Relaxed structures from a DFT study of Si substituting for Ru at the Σ3 (111)[1-10] symmetric tilt grain boundary in CsCl-type RuAl

They can include metastable forms and reference structures, such as a clean host or a free molecule. Learned potentials proposed many of the starting structures, and made any amorphous part.

A periodic cell (Al56Ru55Si), relaxed in r2SCAN with the first 20 atoms held:
112
Lattice="8.4373 0 0 4.2186 7.3069 0 0 0 24.9677" pbc="T T T"
Al 4.219 1.218 0
Al 8.437 1.218 0
Al 6.328 4.871 0
Al 10.547 4.871 0
Ru 2.109 0 1.16
Ru 6.328 0 1.16
Ru 4.219 3.653 1.16
Ru 8.437 3.653 1.16
Al 2.109 2.436 1.958
Al 6.328 2.436 1.958
Al 4.219 6.089 1.958
Al 8.437 6.089 1.958
Al 2.109 2.436 23.01
Al 6.328 2.436 23.01
Al 4.219 6.089 23.01
Al 8.437 6.089 23.01
Ru 2.109 0 23.808
Ru 6.328 0 23.808
Ru 4.219 3.653 23.808
Ru 8.437 3.653 23.808
Ru 4.22 1.218 2.614
Ru 8.436 1.218 2.613
Ru 6.328 4.869 2.613
Ru 10.546 4.87 2.611
Al 6.328 7.305 3.739
Al 4.219 3.652 3.755
Al 8.438 3.652 3.756
Al 10.547 7.305 3.755
Ru 2.11 2.434 4.489
Ru 6.329 2.435 4.488
Ru 4.22 6.089 4.489
Ru 8.437 6.089 4.489
Al 4.225 1.221 5.359
Al 8.431 1.221 5.359
Al 6.328 4.864 5.359
Al 10.547 4.871 5.363
Ru 2.11 0 6.216
Ru 4.208 3.661 6.249
Ru 8.449 3.661 6.249
Ru 10.547 7.294 6.248
Al 2.11 2.432 7.124
Al 6.328 2.437 7.097
Al 4.224 6.093 7.124
Al 8.433 6.093 7.124
Ru 4.214 1.217 7.984
Ru 8.442 1.217 7.985
Ru 6.329 4.878 7.985
Ru 10.547 4.873 8.03
Al 2.11 0.002 8.676
Al 6.328 0 8.753
Al 4.217 3.657 8.754
Al 8.441 3.658 8.755
Ru 6.329 2.437 9.751
Ru 2.11 2.319 9.925
Ru 4.323 6.15 9.926
Ru 8.334 6.151 9.925
Al 4.314 1.274 10.493
Al 8.344 1.274 10.493
Al 6.33 4.764 10.493
Al 10.547 4.872 10.553
Si 2.11 0.003 11.208
Ru 4.203 3.665 11.367
Ru 8.456 3.665 11.368
Ru 10.548 7.288 11.365
Al 6.328 2.438 12.396
Al 2.109 2.374 12.535
Al 4.276 6.125 12.538
Al 8.382 6.126 12.538
Ru 2.11 0.003 13.537
Ru 6.327 0.025 13.676
Ru 4.238 3.642 13.678
Ru 8.416 3.643 13.679
Al 4.17 1.189 14.425
Al 8.486 1.189 14.425
Al 6.327 4.931 14.426
Al 10.546 4.873 14.462
Ru 6.328 2.439 15.045
Ru 2.109 2.474 15.146
Ru 4.186 6.072 15.149
Ru 8.469 6.071 15.149
Al 2.109 0.002 16.157
Al 6.328 0.004 16.253
Al 4.221 3.655 16.255
Al 8.436 3.654 16.255
Ru 4.217 1.218 16.972
Ru 8.439 1.218 16.972
Ru 6.328 4.875 16.973
Ru 10.547 4.872 17.015
Al 6.328 2.437 17.836
Al 2.109 2.432 17.85
Al 4.223 6.093 17.85
Al 8.434 6.092 17.851
Ru 2.11 0.001 18.703
Ru 6.328 0.003 18.735
Ru 4.221 3.653 18.736
Ru 8.434 3.653 18.736
Al 4.215 1.215 19.604
Al 8.441 1.215 19.604
Al 6.328 4.875 19.605
Al 10.546 4.871 19.621
Ru 2.109 2.434 20.479
Ru 6.328 2.435 20.473
Ru 4.219 6.088 20.479
Ru 8.436 6.088 20.479
Al 6.328 0 21.222
Al 4.22 3.651 21.222
Al 8.436 3.651 21.222
Al 6.328 7.306 21.207
Ru 4.218 1.217 22.351
Ru 8.438 1.217 22.351
Ru 6.328 4.872 22.351
Ru 10.547 4.87 22.352

A periodic cell (Al56Ru55Si), relaxed in r2SCAN with the first 20 atoms held:
112
Lattice="8.4373 0 0 4.2186 7.3069 0 0 0 24.9677" pbc="T T T"
Al 4.219 1.218 0
Al 8.437 1.218 0
Al 6.328 4.871 0
Al 10.547 4.871 0
Ru 2.109 0 1.16
Ru 6.328 0 1.16
Ru 4.219 3.653 1.16
Ru 8.437 3.653 1.16
Al 2.109 2.436 1.958
Al 6.328 2.436 1.958
Al 4.219 6.089 1.958
Al 8.437 6.089 1.958
Al 2.109 2.436 23.01
Al 6.328 2.436 23.01
Al 4.219 6.089 23.01
Al 8.437 6.089 23.01
Ru 2.109 0 23.808
Ru 6.328 0 23.808
Ru 4.219 3.653 23.808
Ru 8.437 3.653 23.808
Ru 4.221 1.216 2.607
Ru 8.434 1.216 2.607
Ru 6.328 4.871 2.615
Ru 10.547 4.875 2.607
Al 4.223 3.656 3.75
Al 8.433 3.655 3.75
Al 6.328 7.302 3.749
Al 6.328 0 3.763
Ru 2.11 2.436 4.457
Ru 6.328 2.427 4.493
Ru 4.211 6.094 4.493
Ru 8.445 6.094 4.493
Al 6.328 4.872 5.333
Al 4.219 1.218 5.366
Al 8.437 1.218 5.365
Al 10.547 4.872 5.366
Ru 2.11 0.007 6.239
Ru 4.214 3.651 6.239
Ru 8.442 3.652 6.239
Ru 6.328 0.001 6.274
Al 2.109 2.437 6.988
Al 6.327 2.419 7.113
Al 4.202 6.1 7.114
Al 8.454 6.1 7.114
Ru 6.327 4.874 7.927
Ru 4.166 1.25 8.045
Ru 8.489 1.251 8.043
Ru 10.546 4.812 8.045
Al 4.308 3.708 8.707
Al 8.347 3.708 8.706
Al 6.327 7.207 8.705
Al 6.328 0.003 8.805
Ru 6.329 2.466 9.801
Ru 4.243 6.079 9.801
Ru 8.414 6.079 9.802
Si 2.111 2.443 9.86
Al 6.328 4.874 10.525
Al 4.327 1.16 10.583
Al 8.331 1.159 10.58
Al 10.548 5 10.582
Ru 2.11 0.181 11.251
Ru 4.068 3.57 11.254
Ru 8.592 3.568 11.251
Ru 6.329 0.004 11.458
Al 6.329 2.466 12.433
Al 4.241 6.081 12.435
Al 8.416 6.08 12.435
Al 2.111 2.441 12.651
Ru 4.248 3.671 13.622
Ru 8.41 3.671 13.62
Ru 6.328 7.278 13.618
Ru 6.328 0.001 13.772
Al 6.329 4.874 14.443
Al 4.172 1.245 14.455
Al 8.484 1.245 14.455
Al 10.546 4.819 14.455
Ru 6.328 2.397 15.097
Ru 4.184 6.109 15.099
Ru 8.472 6.11 15.099
Ru 2.109 2.437 15.206
Al 4.224 3.658 16.214
Al 8.432 3.658 16.213
Al 6.328 7.302 16.212
Al 6.329 0.002 16.304
Ru 4.218 1.219 16.996
Ru 8.44 1.22 16.996
Ru 6.328 4.872 16.965
Ru 10.547 4.871 16.996
Al 6.329 2.439 17.846
Al 4.222 6.088 17.847
Al 8.434 6.088 17.847
Al 2.11 2.437 17.87
Ru 4.222 3.655 18.722
Ru 8.434 3.655 18.722
Ru 6.328 7.305 18.722
Ru 6.328 0 18.753
Al 4.215 1.219 19.617
Al 8.441 1.219 19.617
Al 6.329 4.871 19.603
Al 10.547 4.866 19.617
Ru 2.109 2.435 20.485
Ru 6.328 2.435 20.479
Ru 4.22 6.087 20.48
Ru 8.437 6.088 20.48
Al 4.22 3.653 21.216
Al 8.436 3.653 21.216
Al 6.328 7.304 21.216
Al 10.547 7.305 21.23
Ru 4.219 1.218 22.353
Ru 8.438 1.218 22.353
Ru 6.328 4.871 22.352
Ru 10.547 4.87 22.353

A slab (Al56Ru55Si, net moment 7.4 μB), relaxed in r2SCAN with the first 20 atoms held:
112
Lattice="8.4373 0 0 4.2186 7.3069 0 0 0 36.33" pbc="T T F"
Al 2.105 2.441 15.773
Al 6.323 2.441 15.773
Al 4.214 6.095 15.773
Al 8.433 6.095 15.773
Ru 2.105 0.006 16.574
Ru 6.323 0.006 16.574
Ru 4.214 3.659 16.574
Ru 8.433 3.659 16.574
Al 4.214 1.224 17.731
Al 8.433 1.224 17.731
Al 6.323 4.877 17.731
Al 10.542 4.877 17.731
Ru 2.105 0.006 18.892
Ru 6.323 0.006 18.892
Ru 4.214 3.659 18.892
Ru 8.433 3.659 18.892
Al 2.105 2.441 19.678
Al 6.323 2.441 19.678
Al 4.214 6.095 19.678
Al 8.433 6.095 19.678
Ru 6.356 0.084 6.562
Ru 4.252 3.64 6.58
Ru 8.355 3.59 6.55
Al 4.094 1.137 7.227
Al 8.609 1.128 7.205
Al 10.495 4.885 7.16
Al 6.335 5.034 7.223
Ru 6.336 2.435 7.83
Ru 2.123 2.52 7.947
Ru 4.14 6.04 7.937
Ru 8.482 6.069 7.973
Al 2.105 0.005 8.869
Al 6.316 0.019 9.017
Al 4.237 3.645 9.029
Al 8.423 3.657 9.01
Ru 8.452 1.211 9.739
Ru 4.197 1.213 9.759
Ru 6.324 4.896 9.753
Ru 10.546 4.875 9.788
Al 2.103 2.439 10.626
Al 6.327 2.439 10.601
Al 4.215 6.096 10.623
Al 8.434 6.093 10.631
Ru 2.105 0.004 11.454
Ru 6.326 0.007 11.494
Ru 4.218 3.657 11.498
Ru 8.431 3.655 11.492
Al 4.21 1.219 12.381
Al 8.44 1.22 12.372
Al 6.325 4.882 12.379
Al 10.542 4.876 12.387
Ru 2.105 2.44 13.243
Ru 6.325 2.44 13.232
Ru 4.215 6.094 13.243
Ru 8.433 6.094 13.245
Al 2.104 0.005 13.965
Al 6.324 0.008 13.985
Al 4.217 3.657 13.986
Al 8.431 3.656 13.984
Ru 4.213 1.223 15.111
Ru 8.434 1.223 15.111
Ru 6.324 4.878 15.112
Ru 10.542 4.877 15.113
Ru 4.214 1.223 20.349
Ru 8.433 1.221 20.357
Ru 6.321 4.879 20.358
Ru 10.545 4.879 20.358
Al 2.103 0.003 21.489
Al 6.326 0.004 21.488
Al 4.214 3.66 21.488
Al 8.433 3.658 21.473
Ru 2.101 2.443 22.213
Ru 6.327 2.443 22.213
Ru 4.214 6.094 22.221
Ru 8.433 6.09 22.213
Al 4.214 1.223 23.021
Al 8.433 1.22 23.086
Al 6.321 4.878 23.087
Al 10.544 4.878 23.087
Ru 2.109 0.009 23.994
Ru 6.32 0.009 23.994
Ru 4.214 3.654 23.992
Ru 8.433 3.658 23.962
Al 2.085 2.454 24.817
Al 6.343 2.454 24.817
Al 4.214 6.094 24.823
Al 8.433 6.07 24.817
Ru 4.214 1.223 25.586
Ru 8.433 1.213 25.7
Ru 6.314 4.882 25.701
Ru 10.551 4.882 25.701
Al 8.433 3.659 26.522
Al 2.105 0.005 26.596
Al 6.323 0.005 26.596
Al 4.214 3.659 26.594
Ru 2.094 2.448 27.4
Ru 6.334 2.448 27.4
Ru 4.214 6.094 27.435
Ru 8.433 6.082 27.399
Al 4.214 1.223 28.003
Al 8.433 1.192 28.293
Al 6.296 4.894 28.293
Al 10.57 4.894 28.293
Ru 8.433 3.659 29.085
Ru 2.195 0.058 29.247
Ru 6.233 0.058 29.247
Ru 4.214 3.555 29.245
Al 2.017 2.492 29.917
Al 6.411 2.492 29.917
Al 8.433 5.995 29.914
Al 4.214 6.097 29.878
Si 4.214 1.224 30.454

A slab (Al56Ru55Si, net moment 3.5 μB), relaxed in r2SCAN with the first 20 atoms held:
112
Lattice="8.4373 0 0 4.2186 7.3069 0 0 0 36.33" pbc="T T F"
Al 2.105 2.441 15.773
Al 6.323 2.441 15.773
Al 4.214 6.095 15.773
Al 8.433 6.095 15.773
Ru 2.105 0.006 16.574
Ru 6.323 0.006 16.574
Ru 4.214 3.659 16.574
Ru 8.433 3.659 16.574
Al 4.214 1.224 17.731
Al 8.433 1.224 17.731
Al 6.323 4.877 17.731
Al 10.542 4.877 17.731
Ru 2.105 0.006 18.892
Ru 6.323 0.006 18.892
Ru 4.214 3.659 18.892
Ru 8.433 3.659 18.892
Al 2.105 2.441 19.678
Al 6.323 2.441 19.678
Al 4.214 6.095 19.678
Al 8.433 6.095 19.678
Si 2.105 2.44 6.145
Ru 2.105 0.13 6.392
Ru 4.105 3.596 6.39
Ru 8.542 3.596 6.39
Ru 6.323 0.005 6.586
Al 6.324 4.876 7.22
Al 4.108 1.285 7.331
Al 8.538 1.285 7.331
Al 10.542 4.754 7.331
Ru 6.323 2.376 7.916
Ru 4.159 6.127 7.915
Ru 8.489 6.128 7.915
Al 4.223 3.665 8.89
Al 8.424 3.665 8.889
Al 6.323 7.303 8.89
Al 6.324 0.006 9.035
Ru 6.324 4.877 9.74
Ru 4.213 1.225 9.829
Ru 8.434 1.225 9.829
Ru 10.542 4.876 9.828
Al 6.323 2.464 10.6
Al 4.233 6.084 10.6
Al 8.414 6.084 10.6
Al 2.105 2.442 10.692
Ru 2.105 0.013 11.446
Ru 4.208 3.655 11.447
Ru 8.439 3.655 11.447
Ru 6.323 0.006 11.517
Al 4.207 1.228 12.425
Al 8.44 1.228 12.425
Al 6.323 4.877 12.367
Al 10.542 4.869 12.424
Ru 6.323 2.441 13.236
Ru 4.214 6.095 13.236
Ru 8.433 6.095 13.236
Ru 2.105 2.442 13.266
Al 6.323 0.005 13.99
Al 4.223 3.664 13.968
Al 8.424 3.664 13.968
Al 6.323 7.303 13.967
Ru 4.215 1.223 15.115
Ru 8.432 1.223 15.115
Ru 6.324 4.878 15.103
Ru 10.542 4.878 15.115
Ru 4.214 1.224 20.356
Ru 8.433 1.224 20.355
Ru 6.324 4.877 20.354
Ru 10.542 4.877 20.355
Al 2.105 0.005 21.484
Al 6.323 0.005 21.484
Al 4.214 3.659 21.484
Al 8.433 3.659 21.484
Ru 2.105 2.441 22.214
Ru 6.323 2.441 22.214
Ru 4.214 6.095 22.214
Ru 8.433 6.095 22.214
Al 4.214 1.224 23.081
Al 8.433 1.224 23.081
Al 6.323 4.877 23.08
Al 10.542 4.877 23.081
Ru 2.105 0.006 23.981
Ru 6.323 0.006 23.98
Ru 4.214 3.659 23.981
Ru 8.433 3.659 23.981
Al 2.105 2.441 24.809
Al 6.323 2.441 24.809
Al 4.214 6.094 24.809
Al 8.433 6.094 24.809
Ru 4.214 1.222 25.696
Ru 8.433 1.222 25.696
Ru 6.323 4.876 25.696
Ru 10.542 4.876 25.696
Al 2.105 0.004 26.571
Al 6.323 0.004 26.571
Al 4.214 3.658 26.571
Al 8.433 3.658 26.571
Ru 2.105 2.44 27.387
Ru 6.323 2.44 27.387
Ru 4.214 6.093 27.387
Ru 8.433 6.093 27.387
Al 4.214 1.222 28.251
Al 8.433 1.222 28.251
Al 6.323 4.876 28.251
Al 10.542 4.876 28.251
Ru 2.105 0.004 29.178
Ru 6.323 0.004 29.178
Ru 4.214 3.658 29.178
Ru 8.433 3.658 29.178
Al 2.105 2.438 29.837
Al 6.323 2.438 29.837
Al 4.214 6.092 29.837
Al 8.433 6.092 29.837

A slab (Al56Ru55Si, net moment 5.9 μB), relaxed in r2SCAN with the first 20 atoms held:
112
Lattice="8.4373 0 0 4.2186 7.3069 0 0 0 36.33" pbc="T T F"
Al 2.105 2.441 15.773
Al 6.323 2.441 15.773
Al 4.214 6.095 15.773
Al 8.433 6.095 15.773
Ru 2.105 0.006 16.574
Ru 6.323 0.006 16.574
Ru 4.214 3.659 16.574
Ru 8.433 3.659 16.574
Al 4.214 1.224 17.731
Al 8.433 1.224 17.731
Al 6.323 4.877 17.731
Al 10.542 4.877 17.731
Ru 2.105 0.006 18.892
Ru 6.323 0.006 18.892
Ru 4.214 3.659 18.892
Ru 8.433 3.659 18.892
Al 2.105 2.441 19.678
Al 6.323 2.441 19.678
Al 4.214 6.095 19.678
Al 8.433 6.095 19.678
Ru 4.118 3.574 6.448
Ru 8.411 3.784 6.448
Ru 10.657 7.273 6.449
Si 2.101 0.003 6.716
Al 4.347 1.172 7.215
Al 8.406 1.369 7.212
Al 6.21 4.781 7.213
Al 10.544 4.88 7.248
Ru 2.169 2.352 7.845
Ru 8.321 6.084 7.845
Ru 4.263 6.199 7.843
Ru 6.321 2.439 7.986
Al 6.306 0.001 8.939
Al 8.444 3.648 8.938
Al 4.22 3.678 8.938
Al 2.106 0.008 9.152
Ru 8.435 1.227 9.749
Ru 6.321 4.879 9.749
Ru 4.215 1.222 9.751
Ru 10.542 4.878 9.754
Al 2.106 2.437 10.605
Al 6.324 2.443 10.622
Al 4.218 6.1 10.605
Al 8.428 6.098 10.605
Ru 4.207 3.666 11.468
Ru 8.442 3.663 11.468
Ru 10.541 7.304 11.469
Ru 2.105 0.006 11.551
Al 4.225 1.231 12.376
Al 8.422 1.231 12.375
Al 6.324 4.865 12.375
Al 10.542 4.878 12.389
Ru 2.106 2.438 13.24
Ru 6.323 2.442 13.239
Ru 4.217 6.098 13.24
Ru 8.429 6.096 13.24
Al 2.105 0.006 14.016
Al 6.323 0.003 13.971
Al 4.212 3.662 13.971
Al 8.436 3.66 13.971
Ru 4.218 1.227 15.112
Ru 8.428 1.227 15.112
Ru 6.324 4.872 15.112
Ru 10.542 4.877 15.116
Ru 4.215 1.224 20.355
Ru 8.432 1.224 20.354
Ru 6.324 4.877 20.354
Ru 10.542 4.877 20.355
Al 2.105 0.005 21.482
Al 6.323 0.005 21.484
Al 4.214 3.659 21.484
Al 8.433 3.659 21.484
Ru 2.105 2.441 22.214
Ru 6.323 2.441 22.214
Ru 4.214 6.095 22.214
Ru 8.432 6.095 22.214
Al 4.214 1.223 23.08
Al 8.433 1.223 23.08
Al 6.323 4.877 23.08
Al 10.542 4.877 23.08
Ru 2.105 0.006 23.98
Ru 6.323 0.005 23.98
Ru 4.214 3.659 23.98
Ru 8.433 3.659 23.981
Al 2.105 2.44 24.809
Al 6.323 2.441 24.809
Al 4.214 6.094 24.809
Al 8.432 6.094 24.809
Ru 4.214 1.222 25.696
Ru 8.432 1.222 25.696
Ru 6.323 4.875 25.696
Ru 10.542 4.875 25.695
Al 2.105 0.004 26.57
Al 6.323 0.004 26.571
Al 4.214 3.658 26.571
Al 8.433 3.658 26.571
Ru 2.105 2.439 27.387
Ru 6.323 2.439 27.387
Ru 4.214 6.093 27.387
Ru 8.432 6.093 27.387
Al 4.214 1.222 28.25
Al 8.433 1.222 28.25
Al 6.323 4.875 28.25
Al 10.542 4.875 28.25
Ru 2.105 0.004 29.177
Ru 6.323 0.004 29.177
Ru 4.214 3.657 29.177
Ru 8.433 3.657 29.177
Al 2.105 2.438 29.837
Al 6.323 2.438 29.837
Al 4.214 6.091 29.837
Al 8.432 6.091 29.837
